Relaxed surfaces of NaBiS2 (P41212)

Miller indices refer to the conventional cell with roughly a = 5.7 Å, c = 11.7 Å. A slab's termination, or an adsorbate's site, needn't be the most stable one. Unless it was free, the lattice is the bulk crystal's, which may come from another functional.

A (100) slab (8 Bi, 8 Na and 16 S atoms), relaxed in r2SCAN with the first 16 atoms held:
32
Lattice="5.7472 0 0 0 11.6589 0 0 0 23.7417" pbc="T T F"
Bi 1.527 2.915 10.343
S 4.353 8.835 10.284
S 1.286 0.091 10.391
Na 1.472 8.744 10.399
Bi 4.401 0 10.525
S 4.16 2.823 10.477
Na 4.346 5.829 10.469
S 1.48 5.738 10.585
Bi 1.346 5.829 13.217
S 4.267 11.568 13.157
Na 1.401 0 13.272
Na 4.275 2.915 13.343
S 1.587 8.653 13.265
S 4.461 5.921 13.351
Bi 4.22 8.744 13.398
S 1.394 3.006 13.458
Na 1.389 0.033 7.616
S 1.558 8.686 7.569
Na 4.31 2.942 7.667
S 4.522 5.89 7.665
Bi 4.223 8.918 7.717
S 4.253 11.599 7.747
S 1.434 3.018 7.765
Bi 1.32 5.882 7.873
Bi 4.427 0.053 15.869
Bi 1.524 3.089 16.024
S 1.494 5.77 15.995
S 4.313 8.847 15.977
S 1.225 0.06 16.077
Na 4.358 5.863 16.126
Na 1.438 8.772 16.075
S 4.189 2.857 16.173

A (001) slab (4 Bi, 4 Na and 8 S atoms), relaxed in r2SCAN:
16
Lattice="5.7472 0 0 0 5.7472 0 0 0 23.7467" pbc="T T F"
S 4.324 4.128 7.411
Na 1.449 4.279 7.523
S 1.555 1.392 7.621
Bi 4.246 1.63 7.608
S 4.389 1.464 10.275
Na 4.333 4.335 10.251
Bi 1.418 1.329 10.364
S 1.465 4.43 10.499
S 1.409 1.556 13.248
Bi 1.455 4.203 13.383
Na 4.288 1.461 13.496
S 4.232 4.338 13.472
S 1.318 4.266 16.126
Bi 4.375 4.503 16.139
Na 1.425 1.406 16.224
S 4.297 1.254 16.336

A (201) slab (16 Bi, 16 Na and 32 S atoms), relaxed in r2SCAN with the first 28 atoms held:
64
Lattice="5.7472 0 0 0 24.0157 0 0 0 27.3069" pbc="T T F"
S 4.353 7.583 11.437
Na 1.472 7.467 11.527
S 1.587 19.388 11.497
Bi 4.22 19.445 11.649
S 4.267 22.244 12.09
S 1.286 10.388 12.239
Na 1.401 22.305 12.224
Bi 4.401 10.267 12.346
Bi 1.527 13.14 12.868
Na 4.275 1.102 12.99
S 4.16 13.02 12.976
S 1.394 1.163 13.124
Bi 1.346 3.963 13.565
S 4.461 4.019 13.717
Na 4.346 15.94 13.688
S 1.48 15.824 13.778
S 4.353 18.903 14.227
S 1.587 6.693 14.287
Na 1.472 18.787 14.317
Bi 4.22 6.749 14.439
S 4.267 9.548 14.881
Na 1.401 9.609 15.014
S 1.286 21.708 15.029
Bi 4.401 21.587 15.137
Bi 1.527 0.445 15.658
S 4.16 0.324 15.766
Na 4.275 12.423 15.78
S 1.394 12.484 15.914
S 1.42 2.531 7.429
Na 4.29 2.773 7.415
S 4.498 5.449 8.028
Bi 1.345 5.412 8.12
S 1.566 8.138 8.737
Bi 4.223 8.307 8.961
S 1.241 23.095 9.42
Na 1.386 11.013 9.535
S 4.25 10.898 9.647
Bi 4.427 23.036 9.66
Bi 1.433 1.8 9.844
S 4.214 1.589 10.079
Na 4.297 13.788 10.275
S 1.422 13.868 10.378
S 1.5 4.639 10.571
Na 4.357 4.768 10.832
S 4.486 16.696 10.984
Bi 1.366 16.558 11.246
S 1.49 3.262 16.105
Na 4.352 3.249 16.36
S 4.428 15.277 16.509
Bi 1.316 15.264 16.711
Na 1.435 6.067 17.017
S 4.311 6.198 16.96
S 1.404 18.011 17.22
Bi 4.403 9.006 17.535
Bi 4.315 18.059 17.481
S 4.319 20.875 17.623
S 1.228 8.955 17.741
Na 1.446 20.762 17.658
Bi 1.5 11.802 18.382
S 4.165 11.611 18.511
S 1.42 14.448 19.205
Na 4.291 14.67 19.249
Na 1.434 17.226 19.937
S 4.307 17.487 19.912

A (101) slab (8 Bi, 8 Na and 16 S atoms), relaxed in r2SCAN with the first 16 atoms held:
32
Lattice="5.7472 0 0 0 12.9985 0 0 0 24.0303" pbc="T T F"
S 1.587 4.604 10.003
Bi 1.527 11.206 10.001
S 4.16 11.065 10.08
Bi 4.22 4.627 10.163
S 4.267 7.266 11.196
Na 1.401 7.297 11.339
Na 4.346 0.766 11.402
S 1.48 0.633 11.465
Na 1.472 3.412 12.628
S 4.353 3.545 12.565
Na 4.275 9.88 12.691
S 1.394 9.911 12.835
Bi 1.346 12.55 13.867
Bi 4.401 5.97 14.03
S 1.286 6.111 13.95
S 4.461 12.573 14.027
S 4.389 5.899 7.728
Na 1.5 6.067 7.667
S 1.415 12.488 7.728
Na 4.301 12.526 7.742
S 1.304 8.653 8.778
S 4.489 2.07 8.91
Bi 4.402 8.311 8.851
Bi 1.343 1.861 9.077
Bi 4.217 2.317 14.953
S 1.616 2.108 15.121
Bi 1.529 8.865 15.18
S 4.178 8.523 15.252
Na 1.428 4.65 16.288
S 4.288 4.689 16.303
S 1.515 11.277 16.302
Na 4.374 11.11 16.363
